Relaxed structures from a DFT study of interstitial O at the Σ3 (111)[1-10] symmetric tilt grain boundary in bcc W; one O atom per 0.17 nm² of boundary, pulled along its normal at 0 K with the lateral lattice held, 30-site bicrystal 4.5 Å across at its narrowest with boundaries 14 Å apart

They can include metastable forms, forms that only their symmetry keeps from distorting, and reference structures, such as a clean host or a free molecule. Many lattices were held, and may come from another functional. Learned potentials proposed many of the starting structures, and made any amorphous part.

A periodic cell (2 O and 30 W atoms), relaxed in r2SCAN with the lattice held, which leaves a compressive stress of 4.3 GPa along z:
32
Lattice="4.487 0 0 2.2435 3.8859 0 0 0 28.1939" pbc="T T T"
W 0.025 0.027 0.007
O 2.173 0.363 0.007
W 4.488 2.553 1.297
W 2.242 1.326 2.031
W 2.242 3.871 2.939
W 4.486 2.593 3.893
W 2.242 1.297 4.77
W 4.485 0.003 5.688
W 4.485 2.59 6.601
W 2.242 1.3 7.51
W 4.485 0.001 8.423
W 4.485 2.593 9.341
W 2.241 1.297 10.219
W 4.485 0.018 11.172
W 4.484 2.563 12.08
W 2.239 1.337 12.814
O 4.547 3.525 14.104
W 6.705 3.863 14.104
W 2.239 1.337 15.394
W 4.484 2.563 16.128
W 4.485 0.019 17.036
W 2.241 1.297 17.99
W 4.485 2.593 18.867
W 4.485 0.001 19.785
W 2.242 1.299 20.698
W 4.485 2.59 21.607
W 4.485 0.002 22.52
W 2.242 1.296 23.438
W 4.486 2.592 24.316
W 2.242 3.871 25.269
W 2.243 1.326 26.178
W 4.489 2.552 26.912

A periodic cell (2 O and 30 W atoms), relaxed in r2SCAN with the lattice held, which leaves a tensile stress of 9.3 GPa along z:
32
Lattice="4.487 0 0 2.2435 3.8859 0 0 0 29.0397" pbc="T T T"
W 0.022 0.031 0.007
O 2.18 0.323 0.01
W 4.487 2.544 1.333
W 2.242 1.318 2.118
W 2.242 3.865 3.05
W 4.486 2.587 4.007
W 2.242 1.29 4.92
W 2.242 3.884 5.863
W 4.485 2.586 6.796
W 2.242 1.297 7.737
W 6.729 3.885 8.671
W 4.485 2.593 9.613
W 2.241 1.295 10.526
W 4.485 0.017 11.484
W 4.485 2.564 12.414
W 2.24 1.338 13.2
O 4.549 3.56 14.526
W 6.703 3.851 14.527
W 2.24 1.338 15.852
W 4.486 2.564 16.638
W 4.485 0.017 17.569
W 2.241 1.295 18.527
W 4.485 2.593 19.44
W 6.729 3.885 20.382
W 2.242 1.297 21.316
W 4.485 2.586 22.257
W 6.729 3.885 23.19
W 2.242 1.29 24.133
W 4.486 2.588 25.046
W 2.242 3.867 26.004
W 2.242 1.32 26.934
W 4.487 2.546 27.72

A periodic cell (2 O and 30 W atoms), relaxed in r2SCAN with the lattice held, which leaves a tensile stress of 18.5 GPa along z:
32
Lattice="4.487 0 0 2.2435 3.8859 0 0 0 29.8855" pbc="T T T"
O 2.167 0.257 0.147
W 4.472 2.486 1.396
W 2.228 1.255 2.203
W 2.226 3.798 3.169
W 4.472 2.523 4.13
W 2.227 1.224 5.074
W 2.228 3.817 6.037
W 4.471 2.519 6.991
W 2.228 1.227 7.953
W 2.228 3.817 8.906
W 4.472 2.525 9.867
W 2.228 1.227 10.803
W 2.228 3.829 11.77
W 4.474 2.496 12.689
W 2.231 1.291 13.585
W 2.216 3.825 14.888
O 4.564 3.642 15.092
W 2.258 1.413 16.339
W 4.502 2.645 17.146
W 4.503 0.101 18.112
W 2.258 1.376 19.073
W 4.502 2.674 20.018
W 4.502 0.082 20.981
W 2.258 1.38 21.934
W 4.501 2.671 22.897
W 4.501 0.081 23.849
W 2.257 1.373 24.811
W 4.501 2.671 25.747
W 4.501 0.068 26.714
W 2.255 1.401 27.633
W 4.499 2.606 28.528
W 4.514 0.073 29.832

A periodic cell (2 O and 30 W atoms), relaxed in r2SCAN with the lattice held, which leaves a tensile stress of 14.4 GPa along z:
32
Lattice="4.487 0 0 2.2435 3.8859 0 0 0 30.7314" pbc="T T T"
O 4.152 3.698 0.483
W 4.101 2.102 1.703
W 1.805 0.79 2.49
W 6.28 3.353 3.442
W 4.045 2.067 4.372
W 1.802 0.783 5.334
W 6.29 3.364 6.278
W 4.045 2.068 7.221
W 1.803 0.77 8.164
W 6.289 3.364 9.107
W 4.044 2.067 10.05
W 1.792 0.777 10.994
W 6.288 3.364 11.957
W 4.057 2.071 12.887
W 1.784 0.778 13.838
W 6.23 3.333 14.626
O 2.584 0.205 15.848
W 2.632 1.8 17.071
W 4.928 3.112 17.858
W 0.453 0.549 18.81
W 2.689 1.835 19.739
W 4.932 3.119 20.702
W 0.444 0.538 21.646
W 2.689 1.834 22.589
W 4.931 3.132 23.532
W 0.445 0.538 24.475
W 2.69 1.834 25.418
W 4.941 3.124 26.362
W 0.445 0.538 27.325
W 2.676 1.831 28.255
W 4.949 3.123 29.206
W 0.502 0.569 29.994

A periodic cell (2 O and 30 W atoms), relaxed in r2SCAN with the lattice held, which leaves a tensile stress of 19.8 GPa along z:
32
Lattice="4.487 0 0 2.2435 3.8859 0 0 0 30.3084" pbc="T T T"
O 2.17 0.194 0.251
W 4.417 2.432 1.503
W 2.169 1.171 2.29
W 2.166 3.718 3.26
W 4.414 2.436 4.227
W 2.17 1.148 5.175
W 2.17 3.733 6.145
W 4.414 2.437 7.097
W 2.171 1.144 8.064
W 2.172 3.734 9.016
W 4.415 2.446 9.978
W 2.173 1.142 10.917
W 2.172 3.752 11.891
W 4.423 2.413 12.801
W 2.178 1.229 13.779
W 2.156 3.661 14.919
O 4.561 3.713 15.406
W 2.315 1.473 16.658
W 4.563 2.735 17.445
W 4.565 0.187 18.415
W 2.318 1.469 19.382
W 4.562 2.758 20.33
W 4.561 0.172 21.3
W 2.318 1.468 22.252
W 4.561 2.761 23.219
W 4.56 0.171 24.171
W 2.317 1.46 25.133
W 4.559 2.764 26.072
W 4.56 0.154 27.045
W 2.309 1.492 27.956
W 4.555 2.676 28.933
W 4.576 0.243 30.074

A periodic cell (2 O and 30 W atoms), relaxed in PBEsol with the lattice held, which leaves a compressive stress of 4.0 GPa along z:
32
Lattice="4.4637 0 0 2.2319 3.8657 0 0 0 28.0475" pbc="T T T"
W 0.027 0.033 -0.002
O 2.132 0.364 -0.001
W 4.464 2.536 1.284
W 2.231 1.312 2.008
W 2.229 3.847 2.916
W 4.462 2.574 3.868
W 2.229 1.287 4.736
W 6.692 3.862 5.651
W 4.461 2.572 6.559
W 2.229 1.287 7.461
W 2.23 3.863 8.37
W 4.462 2.573 9.284
W 2.23 1.285 10.152
W 4.462 0.012 11.105
W 4.461 2.547 12.012
W 2.227 1.324 12.737
O 4.563 3.497 14.022
W 6.664 3.827 14.022
W 2.227 1.324 15.307
W 4.461 2.548 16.032
W 4.462 0.013 16.939
W 2.229 1.286 17.892
W 4.462 2.573 18.76
W 6.694 3.863 19.674
W 2.229 1.287 20.583
W 4.461 2.573 21.485
W 6.692 3.862 22.394
W 2.229 1.287 23.308
W 4.461 2.575 24.176
W 2.229 3.848 25.129
W 2.23 1.313 26.036
W 4.464 2.536 26.761

A periodic cell (2 O and 30 W atoms), relaxed in PBEsol with the lattice held, which leaves a tensile stress of 9.4 GPa along z:
32
Lattice="4.4637 0 0 2.2319 3.8657 0 0 0 28.8889" pbc="T T T"
W 4.481 0.049 -0.002
O 2.132 0.328 -0.002
W 4.456 2.535 1.321
W 2.222 1.31 2.098
W 2.223 3.848 3.024
W 4.455 2.574 3.982
W 2.223 1.286 4.886
W 6.687 3.863 5.825
W 4.455 2.574 6.753
W 2.224 1.29 7.689
W 4.456 0.001 8.617
W 4.456 2.578 9.556
W 2.223 1.289 10.46
W 4.456 0.016 11.418
W 4.456 2.554 12.344
W 2.222 1.329 13.121
O 4.543 3.535 14.443
W 6.66 3.815 14.443
W 2.222 1.329 15.765
W 4.455 2.553 16.542
W 4.455 0.015 17.469
W 2.223 1.289 18.427
W 4.455 2.577 19.33
W 4.455 0.001 20.269
W 2.223 1.289 21.197
W 4.454 2.574 22.133
W 6.686 3.863 23.062
W 2.222 1.286 24.001
W 4.454 2.574 24.904
W 2.222 3.847 25.862
W 2.222 1.309 26.789
W 4.455 2.534 27.565

A periodic cell (2 O and 30 W atoms), relaxed in PBEsol with the lattice held, which leaves a tensile stress of 18.6 GPa along z:
32
Lattice="4.4637 0 0 2.2319 3.8657 0 0 0 29.7303" pbc="T T T"
W 4.474 0.075 0.048
W 4.462 2.588 1.363
W 2.23 1.382 2.248
W 4.465 0.062 3.158
W 4.464 2.649 4.127
W 2.232 1.359 5.054
W 4.464 0.072 6.012
W 4.465 2.65 6.96
W 2.233 1.363 7.919
W 4.465 0.074 8.866
W 4.466 2.649 9.826
W 2.234 1.36 10.759
W 4.467 0.088 11.722
W 4.466 2.624 12.681
W 2.234 1.393 13.483
O 4.537 3.606 14.729
W 2.198 3.786 14.91
W 2.211 1.274 16.228
W 4.443 2.48 17.111
W 2.208 3.8 18.022
W 2.209 1.212 18.99
W 4.441 2.502 19.918
W 2.209 3.789 20.876
W 2.209 1.211 21.823
W 4.44 2.497 22.783
W 2.208 3.786 23.73
W 2.208 1.211 24.69
W 4.44 2.499 25.623
W 2.207 3.771 26.586
W 2.208 1.235 27.545
W 4.439 2.466 28.346
O 2.138 0.253 29.591

A periodic cell (2 O and 30 W atoms), relaxed in PBEsol with the lattice held, which leaves a tensile stress of 15.8 GPa along z:
32
Lattice="4.4637 0 0 2.2319 3.8657 0 0 0 30.5717" pbc="T T T"
W 0.477 0.557 0.704
W 4.906 3.093 1.495
W 2.652 1.809 2.447
W 0.427 0.523 3.376
W 4.901 3.097 4.334
W 2.66 1.815 5.277
W 0.427 0.525 6.218
W 4.889 3.106 7.16
W 2.659 1.814 8.102
W 0.425 0.525 9.043
W 4.89 3.091 9.985
W 2.66 1.813 10.943
W 0.434 0.529 11.872
W 4.89 3.084 12.824
W 2.605 1.787 13.615
O 2.512 0.164 14.803
W 6.194 3.296 15.993
W 1.764 0.76 16.783
W 4.019 2.044 17.735
W 6.244 3.33 18.664
W 1.771 0.756 19.622
W 4.011 2.039 20.564
W 6.244 3.328 21.505
W 1.783 0.747 22.447
W 4.012 2.04 23.389
W 6.246 3.329 24.329
W 1.781 0.762 25.272
W 4.011 2.041 26.229
W 6.237 3.324 27.158
W 1.781 0.77 28.11
W 4.067 2.067 28.901
O 4.161 3.691 30.088

A periodic cell (2 O and 30 W atoms), relaxed in PBEsol with the lattice held, which leaves a tensile stress of 21.5 GPa along z:
32
Lattice="4.4637 0 0 2.2319 3.8657 0 0 0 30.151" pbc="T T T"
W 4.49 0.15 0.141
W 4.477 2.627 1.375
W 2.246 1.433 2.322
W 4.481 0.113 3.236
W 4.48 2.702 4.206
W 2.248 1.41 5.144
W 4.48 0.123 6.106
W 4.48 2.702 7.059
W 2.249 1.414 8.025
W 4.481 0.126 8.98
W 4.481 2.697 9.949
W 2.248 1.413 10.892
W 4.482 0.137 11.859
W 4.481 2.675 12.827
W 2.248 1.429 13.629
O 4.519 3.65 14.867
W 2.188 3.715 15.213
W 2.202 1.236 16.45
W 4.433 2.43 17.397
W 2.198 3.75 18.31
W 2.199 1.161 19.281
W 4.431 2.453 20.218
W 2.199 3.739 21.181
W 2.199 1.16 22.134
W 4.431 2.448 23.1
W 2.199 3.737 24.054
W 2.199 1.165 25.023
W 4.431 2.449 25.967
W 2.197 3.725 26.934
W 2.198 1.186 27.902
W 4.431 2.433 28.703
O 2.165 0.213 29.941

A periodic cell (2 O and 30 W atoms), relaxed in PBEsol with the lattice held, which leaves a tensile stress of 22.8 GPa along z:
32
Lattice="4.4637 0 0 2.2319 3.8657 0 0 0 30.3614" pbc="T T T"
W 4.518 0.196 0.199
W 4.498 2.646 1.388
W 2.266 1.456 2.359
W 4.502 0.134 3.275
W 4.501 2.726 4.249
W 2.27 1.432 5.191
W 4.501 0.147 6.156
W 4.501 2.725 7.111
W 2.27 1.437 8.081
W 4.502 0.149 9.038
W 4.502 2.719 10.011
W 2.27 1.437 10.959
W 4.504 0.158 11.929
W 4.504 2.699 12.898
W 2.269 1.443 13.704
O 4.514 3.668 14.952
W 2.164 3.666 15.38
W 2.184 1.215 16.569
W 4.416 2.405 17.54
W 2.18 3.727 18.455
W 2.181 1.135 19.429
W 4.412 2.43 20.371
W 2.181 3.714 21.336
W 2.181 1.136 22.292
W 4.413 2.425 23.262
W 2.181 3.712 24.219
W 2.181 1.143 25.191
W 4.413 2.424 26.14
W 2.179 3.703 27.109
W 2.179 1.162 28.079
W 4.414 2.419 28.884
O 2.169 0.194 30.132

A periodic cell (2 O and 30 W atoms), relaxed in RPBE with the lattice held, which leaves a compressive stress of 4.2 GPa along z:
32
Lattice="4.5238 0 0 2.2619 3.9177 0 0 0 28.4248" pbc="T T T"
W 4.472 0.027 0.003
O 2.375 0.35 0.004
W 4.511 2.561 1.307
W 2.252 1.329 2.054
W 2.254 3.895 2.962
W 4.514 2.606 3.927
W 2.253 1.3 4.806
W 6.778 3.912 5.732
W 4.516 2.605 6.652
W 2.254 1.302 7.568
W 6.778 3.913 8.488
W 4.515 2.607 9.413
W 2.252 1.301 10.293
W 4.516 0.012 11.258
W 4.513 2.578 12.165
W 2.249 1.346 12.912
O 4.634 3.557 14.217
W 6.736 3.881 14.216
W 2.25 1.347 15.52
W 4.515 2.579 16.267
W 4.517 0.012 17.174
W 2.253 1.301 18.14
W 4.516 2.607 19.019
W 6.779 3.913 19.944
W 2.255 1.302 20.864
W 4.517 2.605 21.78
W 6.779 3.912 22.7
W 2.254 1.3 23.626
W 4.515 2.606 24.505
W 2.255 3.895 25.47
W 2.253 1.329 26.378
W 4.512 2.561 27.125

A periodic cell (2 O and 30 W atoms), relaxed in RPBE with the lattice held, which leaves a tensile stress of 8.0 GPa along z:
32
Lattice="4.5238 0 0 2.2619 3.9177 0 0 0 29.2776" pbc="T T T"
W 4.473 0.04 0.003
O 2.368 0.306 0.004
W 4.512 2.554 1.347
W 2.252 1.323 2.15
W 2.252 3.892 3.076
W 4.513 2.603 4.046
W 2.252 1.296 4.959
W 6.775 3.908 5.91
W 4.514 2.602 6.849
W 2.252 1.3 7.797
W 6.776 3.911 8.736
W 4.514 2.606 9.687
W 2.251 1.298 10.6
W 4.515 0.009 11.57
W 4.514 2.578 12.495
W 2.251 1.347 13.299
O 4.629 3.597 14.645
W 6.736 3.864 14.642
W 2.251 1.349 15.986
W 4.514 2.58 16.789
W 4.515 0.011 17.715
W 2.252 1.3 18.685
W 4.514 2.607 19.598
W 6.776 3.912 20.549
W 2.252 1.301 21.487
W 4.514 2.603 22.436
W 6.776 3.91 23.375
W 2.252 1.297 24.326
W 4.513 2.604 25.238
W 2.253 3.893 26.209
W 2.252 1.324 27.134
W 4.512 2.555 27.938

A periodic cell (2 O and 30 W atoms), relaxed in RPBE with the lattice held, which leaves a tensile stress of 16.1 GPa along z:
32
Lattice="4.5238 0 0 2.2619 3.9177 0 0 0 30.1303" pbc="T T T"
O 2.367 0.221 0.159
W 4.53 2.473 1.417
W 2.264 1.234 2.239
W 2.266 3.799 3.198
W 4.522 2.513 4.173
W 2.259 1.206 5.115
W 2.256 3.817 6.086
W 4.516 2.511 7.043
W 2.253 1.208 8.014
W 2.251 3.821 8.97
W 4.511 2.517 9.938
W 2.247 1.209 10.875
W 2.244 3.833 11.854
W 4.508 2.492 12.766
W 2.244 1.283 13.681
W 2.217 3.82 14.997
O 4.63 3.673 15.222
W 2.272 1.421 16.48
W 4.531 2.659 17.303
W 4.531 0.094 18.262
W 2.265 1.38 19.237
W 4.525 2.687 20.178
W 4.522 0.076 21.15
W 2.258 1.383 22.106
W 4.518 2.687 23.077
W 4.516 0.075 24.034
W 2.252 1.378 25.002
W 4.512 2.687 25.939
W 4.508 0.063 26.918
W 2.248 1.405 27.83
W 4.507 2.613 28.747
W 4.479 0.077 30.059

A periodic cell (2 O and 30 W atoms), relaxed in RPBE with the lattice held, which leaves a tensile stress of 12.9 GPa along z:
32
Lattice="4.5238 0 0 2.2619 3.9177 0 0 0 30.983" pbc="T T T"
O 5.002 3.735 0.437
W 4.64 2.23 1.722
W 2.334 0.903 2.575
W 2.339 3.483 3.491
W 4.578 2.188 4.448
W 2.298 0.892 5.398
W 2.279 3.496 6.355
W 4.522 2.19 7.301
W 2.242 0.881 8.256
W 2.223 3.496 9.202
W 4.464 2.19 10.158
W 2.175 0.89 11.101
W 2.163 3.498 12.083
W 4.411 2.192 12.999
W 2.109 0.908 13.972
W 2.038 3.45 14.769
O 2.676 0.095 15.955
W 2.372 1.682 17.166
W 4.592 3.001 18.009
W 4.597 0.417 18.94
W 2.309 1.713 19.895
W 4.552 3.009 20.847
W 4.533 0.405 21.803
W 2.253 1.711 22.747
W 4.496 3.02 23.702
W 4.476 0.404 24.648
W 2.193 1.71 25.604
W 4.426 3.008 26.547
W 4.414 0.401 27.528
W 2.137 1.706 28.45
W 4.363 2.999 29.414
W 4.29 0.446 30.211

A periodic cell (2 O and 30 W atoms), relaxed in RPBE with the lattice held, which leaves a tensile stress of 17.9 GPa along z:
32
Lattice="4.5238 0 0 2.2619 3.9177 0 0 0 30.5567" pbc="T T T"
O 2.342 0.175 0.238
W 4.55 2.441 1.514
W 2.283 1.175 2.327
W 2.283 3.745 3.288
W 4.536 2.451 4.269
W 2.271 1.153 5.217
W 2.266 3.757 6.196
W 4.525 2.452 7.155
W 2.259 1.147 8.132
W 2.255 3.759 9.09
W 4.512 2.459 10.061
W 2.247 1.146 11.004
W 2.242 3.775 11.987
W 4.506 2.429 12.902
W 2.236 1.234 13.882
W 2.204 3.687 15.051
O 4.6 3.72 15.514
W 2.281 1.452 16.793
W 4.537 2.719 17.606
W 4.536 0.149 18.566
W 2.267 1.444 19.547
W 4.525 2.742 20.496
W 4.52 0.138 21.475
W 2.255 1.443 22.434
W 4.512 2.749 23.411
W 4.509 0.136 24.369
W 2.243 1.437 25.34
W 4.502 2.75 26.283
W 4.496 0.12 27.266
W 2.237 1.466 28.18
W 4.491 2.662 29.161
W 4.457 0.209 30.33

A periodic cell (2 O and 30 W atoms), relaxed in RPBE with the lattice held, which leaves a tensile stress of 19.1 GPa along z:
32
Lattice="4.5238 0 0 2.2619 3.9177 0 0 0 30.7699" pbc="T T T"
O 2.342 0.151 0.258
W 4.555 2.424 1.549
W 2.287 1.149 2.372
W 2.286 3.721 3.332
W 4.539 2.424 4.314
W 2.273 1.127 5.267
W 2.267 3.731 6.25
W 4.525 2.426 7.211
W 2.258 1.121 8.191
W 2.253 3.733 9.151
W 4.509 2.434 10.125
W 2.243 1.119 11.073
W 2.237 3.753 12.061
W 4.5 2.403 12.976
W 2.228 1.213 13.975
W 2.192 3.644 15.105
O 4.601 3.741 15.639
W 2.281 1.466 16.934
W 4.535 2.743 17.757
W 4.534 0.171 18.717
W 2.263 1.468 19.699
W 4.521 2.764 20.652
W 4.515 0.16 21.635
W 2.248 1.465 22.596
W 4.505 2.77 23.576
W 4.501 0.159 24.536
W 2.234 1.457 25.51
W 4.492 2.772 26.458
W 4.486 0.14 27.447
W 2.227 1.489 28.361
W 4.478 2.679 29.36
W 4.439 0.248 30.491
